Relaxed structures: YNbN2

In YNbN2, every Nb atom was replaced by V or Ta. Each began in the structure of YNbN2, and the atoms and the lattice relaxed within its symmetry.

YNbN2 (P63/mmc), relaxed in AM05 (Quantum ESPRESSO):
{"group": "P6_3/mmc", "cell": {"a": 3.162, "c": 10.975}, "sites": [["N", "4f", "1/3", "2/3", 0.6332], ["Nb", "2c", "1/3", "2/3", 0.25], ["Y", "2a", 0, 0, 0]]}

YNbN2 (P63/mmc), relaxed in r2SCAN+SOC (our DFT code):
{"group": "P6_3/mmc", "cell": {"a": 3.188, "c": 11.062}, "sites": [["N", "4f", "1/3", "2/3", 0.6321], ["Nb", "2c", "1/3", "2/3", 0.25], ["Y", "2a", 0, 0, 0]]}

YNbN2 (P63/mmc), relaxed in MS-B86bl (VASP):
{"group": "P6_3/mmc", "cell": {"a": 3.191, "c": 11.057}, "sites": [["N", "4f", "1/3", "2/3", 0.6325], ["Nb", "2c", "1/3", "2/3", 0.25], ["Y", "2a", 0, 0, 0]]}

YNbN2 (P63/mmc), relaxed in optB88-vdW (CP2K):
{"group": "P6_3/mmc", "cell": {"a": 3.207, "c": 11.109}, "sites": [["N", "4f", "1/3", "2/3", 0.6319], ["Nb", "2c", "1/3", "2/3", 0.25], ["Y", "2a", 0, 0, 0]]}

YVN2 (P63/mmc), relaxed in AM05 (Quantum ESPRESSO):
{"group": "P6_3/mmc", "cell": {"a": 3.065, "c": 10.63}, "sites": [["N", "4f", "1/3", "2/3", 0.6397], ["V", "2c", "1/3", "2/3", 0.25], ["Y", "2a", 0, 0, 0]]}

YVN2 (P63/mmc), relaxed in MS-B86bl (VASP):
{"group": "P6_3/mmc", "cell": {"a": 3.105, "c": 10.727}, "sites": [["N", "4f", "1/3", "2/3", 0.6382], ["V", "2c", "1/3", "2/3", 0.25], ["Y", "2a", 0, 0, 0]]}

YVN2 (P63/mmc), relaxed in HSE06 (our DFT code):
{"group": "P6_3/mmc", "cell": {"a": 3.075, "c": 10.637}, "sites": [["N", "4f", "1/3", "2/3", 0.6388], ["V", "2c", "1/3", "2/3", 0.25], ["Y", "2a", 0, 0, 0]]}

YVN2 (P63/mmc), relaxed in optB88-vdW (CP2K):
{"group": "P6_3/mmc", "cell": {"a": 3.113, "c": 10.744}, "sites": [["N", "4f", "1/3", "2/3", 0.6384], ["V", "2c", "1/3", "2/3", 0.25], ["Y", "2a", 0, 0, 0]]}

YTaN2 (P63/mmc), relaxed in AM05 (Quantum ESPRESSO):
{"group": "P6_3/mmc", "cell": {"a": 3.152, "c": 10.988}, "sites": [["N", "4f", "1/3", "2/3", 0.634], ["Ta", "2c", "1/3", "2/3", 0.25], ["Y", "2a", 0, 0, 0]]}

YTaN2 (P63/mmc), relaxed in MS-B86bl (VASP):
{"group": "P6_3/mmc", "cell": {"a": 3.177, "c": 11.061}, "sites": [["N", "4f", "1/3", "2/3", 0.6334], ["Ta", "2c", "1/3", "2/3", 0.25], ["Y", "2a", 0, 0, 0]]}

YTaN2 (P63/mmc), relaxed in optB88-vdW (CP2K):
{"group": "P6_3/mmc", "cell": {"a": 3.18, "c": 11.119}, "sites": [["N", "4f", "1/3", "2/3", 0.634], ["Ta", "2c", "1/3", "2/3", 0.25], ["Y", "2a", 0, 0, 0]]}

YVN2 (P63/mmc), held on the lattice of YNbN2, relaxed in r2SCAN (our DFT code):
{"group": "P6_3/mmc", "cell": {"a": 3.188, "c": 11.061}, "sites": [["N", "4f", "1/3", "2/3", 0.6374], ["V", "2c", "1/3", "2/3", 0.25], ["Y", "2a", 0, 0, 0]]}

YVN2 (P63/mmc), held on the lattice of YNbN2, relaxed in PBEsol (our DFT code):
{"group": "P6_3/mmc", "cell": {"a": 3.164, "c": 10.978}, "sites": [["N", "4f", "1/3", "2/3", 0.6387], ["V", "2c", "1/3", "2/3", 0.25], ["Y", "2a", 0, 0, 0]]}

YVN2 (P63/mmc), held on the lattice of YNbN2, relaxed in AM05 (Quantum ESPRESSO):
{"group": "P6_3/mmc", "cell": {"a": 3.162, "c": 10.975}, "sites": [["N", "4f", "1/3", "2/3", 0.6389], ["V", "2c", "1/3", "2/3", 0.25], ["Y", "2a", 0, 0, 0]]}

YVN2 (P63/mmc), held on the lattice of YNbN2, relaxed in MS-B86bl (VASP):
{"group": "P6_3/mmc", "cell": {"a": 3.191, "c": 11.057}, "sites": [["N", "4f", "1/3", "2/3", 0.6374], ["V", "2c", "1/3", "2/3", 0.25], ["Y", "2a", 0, 0, 0]]}

YVN2 (P63/mmc), held on the lattice of YNbN2, relaxed in HSE06 (our DFT code):
{"group": "P6_3/mmc", "cell": {"a": 3.171, "c": 11.0}, "sites": [["N", "4f", "1/3", "2/3", 0.638], ["V", "2c", "1/3", "2/3", 0.25], ["Y", "2a", 0, 0, 0]]}

YVN2 (P63/mmc), held on the lattice of YNbN2, relaxed in optB88-vdW (CP2K):
{"group": "P6_3/mmc", "cell": {"a": 3.207, "c": 11.109}, "sites": [["N", "4f", "1/3", "2/3", 0.6374], ["V", "2c", "1/3", "2/3", 0.25], ["Y", "2a", 0, 0, 0]]}
